Relaxed crystal structures

LuNbO4 (C2/c), relaxed in HSE06:
{"group": "C2/c", "cell": {"a": 6.983, "b": 10.862, "c": 5.04, "beta": 131.75}, "sites": [["Lu", "4e", 0, 0.1288, 0.25], ["Nb", "4e", 0, 0.6074, 0.25], ["O", "8f", 0.1613, 0.2898, 0.6607], ["O", "8f", 0.2516, 0.0326, 0.7928]]}

Nb2O5 (C2/c), relaxed in HSE06:
{"group": "C2/c", "cell": {"a": 5.503, "b": 5.507, "c": 13.064, "beta": 102.01}, "sites": [["Nb", "8f", 0.8962, 0.9039, 0.1026], ["O", "4e", 0, 0.8825, 0.25], ["O", "8f", 0.8473, 0.8709, 0.935], ["O", "8f", 0.6681, 0.1305, 0.1023]]}

Nb2O5 (I-4), relaxed in HSE06:
{"group": "I-4", "cell": {"a": 15.863, "c": 3.792}, "sites": [["Nb", "2a", 0, 0, 0], ["Nb", "2c", 0, 0.5, 0.25], ["Nb", "8g", 0.2177, 0.1035, -0.0054], ["Nb", "8g", 0.1185, 0.3208, -0.0109], ["O", "2b", 0, 0, 0.5], ["O", "8g", 0.1157, 0.0509, -0.0036], ["O", "8g", 0.1769, 0.2136, -0.0027], ["O", "8g", 0.0147, 0.2775, -0.0029], ["O", "8g", 0.2506, 0.1109, 0.4958], ["O", "8g", 0.1497, 0.3388, 0.4938], ["O", "8g", 0.0767, 0.4395, 0.9928]]}

Nb2O5 (C2), relaxed in HSE06:
{"group": "C2", "cell": {"a": 28.609, "b": 3.799, "c": 17.64, "beta": 125.07}, "sites": [["Nb", "4c", 0.0207, 0.03, 0.3713], ["Nb", "4c", 0.0615, -0.0025, 0.1014], ["Nb", "4c", 0.0754, -0.0013, 0.9025], ["Nb", "4c", 0.1122, 0.0317, 0.6333], ["Nb", "4c", 0.155, -0.0049, 0.3715], ["Nb", "4c", 0.208, -0.0018, 0.9023], ["Nb", "4c", 0.2477, -0.0042, 0.6327], ["Nb", "4c", 0.3418, -0.0024, 0.8994], ["O", "4c", 0.0148, -0.0024, 0.9401], ["O", "4c", 0.0254, 0.002, 0.7832], ["O", "4c", 0.0513, 0.0021, 0.6459], ["O", "4c", 0.0666, 0.0096, 0.5007], ["O", "4c", 0.0915, -0.004, 0.367], ["O", "4c", 0.1021, -0.003, 0.2232], ["O", "4c", 0.1299, -0.0024, 0.0743], ["O", "4c", 0.1449, -0.0022, 0.9137], ["O", "4c", 0.1687, 0.0008, 0.7808], ["O", "4c", 0.1881, -0.0014, 0.6383], ["O", "4c", 0.2073, -0.0039, 0.5012], ["O", "4c", 0.2303, -0.0039, 0.3587], ["O", "4c", 0.2736, -0.0018, 0.0616], ["O", "4c", 0.2854, -0.0022, 0.9139], ["O", "4c", 0.3043, -0.0032, 0.7767], ["O", "4c", 0.3309, -0.0041, 0.6398], ["O", "4c", 0.3767, 0.0044, 0.3553], ["O", "4c", 0.4114, -0.002, 0.0554], ["O", "4c", 0.4254, -0.0025, 0.9111], ["O", "4c", 0.4806, 0.0036, 0.6464]]}

Nb2O5 (I4mm), relaxed in r2SCAN:
{"group": "I4mm", "cell": {"a": 20.441, "c": 3.811}, "sites": [["Nb", "8d", 0.1313, 0, 0.033], ["Nb", "8d", 0.4005, 0, 0.0061], ["Nb", "16e", 0.1351, 0.2663, 0.0063], ["O", "8c", 0.0699, 0.0699, 0.0128], ["O", "8d", 0.1445, 0, 0.5125], ["O", "16e", 0.0692, 0.21, 0.0083], ["O", "8c", 0.2062, 0.2062, 0.0062], ["O", "16e", 0.0687, 0.3477, 0.0061], ["O", "16e", 0.1486, 0.2896, 0.5063], ["O", "8d", 0.4335, 0, 0.5061]]}

Nb2O5 (C2), relaxed in r2SCAN:
{"group": "C2", "cell": {"a": 28.692, "b": 3.804, "c": 15.705, "beta": 112.56}, "sites": [["Nb", "4c", 0.9623, 0.03, 0.6309], ["Nb", "4c", 0.0941, 0.0233, 0.6301], ["Nb", "4c", 0.8275, 0.0006, 0.6312], ["Nb", "4c", 0.2287, 0.0004, 0.6316], ["Nb", "4c", 0.8826, 0.0022, 0.8995], ["Nb", "4c", 0.0164, 0.0034, 0.8994], ["Nb", "4c", 0.151, 0.0029, 0.9045], ["Nb", "4c", 0.2847, 0.0023, 0.9002], ["O", "4c", 0.9519, 0.0027, 0.9302], ["O", "4c", 0.9924, 0.0042, 0.7774], ["O", "4c", 0.0285, 0.0054, 0.6342], ["O", "4c", 0.0714, 0.0109, 0.5016], ["O", "4c", 0.8908, 0.0026, 0.6393], ["O", "4c", 0.8554, 0.0017, 0.7763], ["O", "4c", 0.8091, 0.0023, 0.9265], ["O", "4c", 0.0933, 0.0025, 0.9438], ["O", "4c", 0.1217, 0.0049, 0.7845], ["O", "4c", 0.1696, 0.0012, 0.6448], ["O", "4c", 0.2052, 0.001, 0.501], ["O", "4c", 0.7494, 0.0008, 0.6414], ["O", "4c", 0.6669, 0.0025, 0.9442], ["O", "4c", 0.2252, 0.0024, 0.9161], ["O", "4c", 0.2648, 0.0017, 0.7781], ["O", "4c", 0.3101, 0.0009, 0.6392], ["O", "4c", 0.6037, 0.0068, 0.65], ["O", "4c", 0.5196, 0.0029, 0.922], ["O", "4c", 0.3661, 0.0022, 0.9109], ["O", "4c", 0.4579, 0.009, 0.643]]}

LuNb11O29 (P1), relaxed in HSE06:
{"group": "P1", "cell": {"a": 10.564, "b": 3.834, "c": 15.661, "alpha": 90, "beta": 112.14, "gamma": 79.53}, "sites": [["Lu", "1a", 0.6048, 0.6971, 0.9116], ["Nb", "1a", 0.3973, 0.3007, 0.0938], ["Nb", "1a", 0.8603, 0.069, 0.8957], ["Nb", "1a", 0.1373, 0.9306, 0.1034], ["Nb", "1a", 0.2262, 0.8878, 0.8995], ["Nb", "1a", 0.7705, 0.1146, 0.1016], ["Nb", "1a", 0.7088, 0.1434, 0.6273], ["Nb", "1a", 0.2954, 0.8499, 0.375], ["Nb", "1a", 0.0813, 1.0047, 0.6342], ["Nb", "1a", 0.93, 0.0753, 0.3731], ["Nb", "1a", 0.4521, 0.7725, 0.6439], ["Nb", "1a", 0.5563, 0.2191, 0.3652], ["O", "1a", -0.0026, 0.0151, 0.5015], ["O", "1a", 0.0574, 0.9704, 0.9453], ["O", "1a", 0.9449, 0.0268, 0.0746], ["O", "1a", 0.134, 0.9387, 0.7771], ["O", "1a", 0.8426, 0.0816, 0.222], ["O", "1a", 0.8818, 0.0607, 0.6301], ["O", "1a", 0.1119, 0.9453, 0.3636], ["O", "1a", 0.27, 0.8684, 0.638], ["O", "1a", 0.7237, 0.1381, 0.3568], ["O", "1a", 0.7932, 0.102, 0.7721], ["O", "1a", 0.2081, 0.8947, 0.2243], ["O", "1a", 0.5367, 0.7293, 0.767], ["O", "1a", 0.4623, 0.2675, 0.2161], ["O", "1a", 0.3772, 0.8094, 0.4978], ["O", "1a", 0.6211, 0.1874, 0.4944], ["O", "1a", 0.4049, 0.7965, 0.9111], ["O", "1a", 0.5599, 0.2195, 0.0739], ["O", "1a", 0.6966, 0.1512, 0.9399], ["O", "1a", 0.332, 0.8334, 0.0723], ["O", "1a", 0.497, 0.25, 0.6327], ["O", "1a", 0.5008, 0.7476, 0.3556], ["O", "1a", 0.6644, 0.6662, 0.6339], ["O", "1a", 0.3376, 0.3293, 0.3597], ["O", "1a", 0.8384, 0.58, 0.9099], ["O", "1a", 0.1793, 0.4096, 0.0924], ["O", "1a", 0.0845, 0.4676, 0.6457], ["O", "1a", 0.9147, 0.5491, 0.358], ["O", "1a", 0.2494, 0.3751, 0.9425], ["O", "1a", 0.7408, 0.6293, 0.072]]}
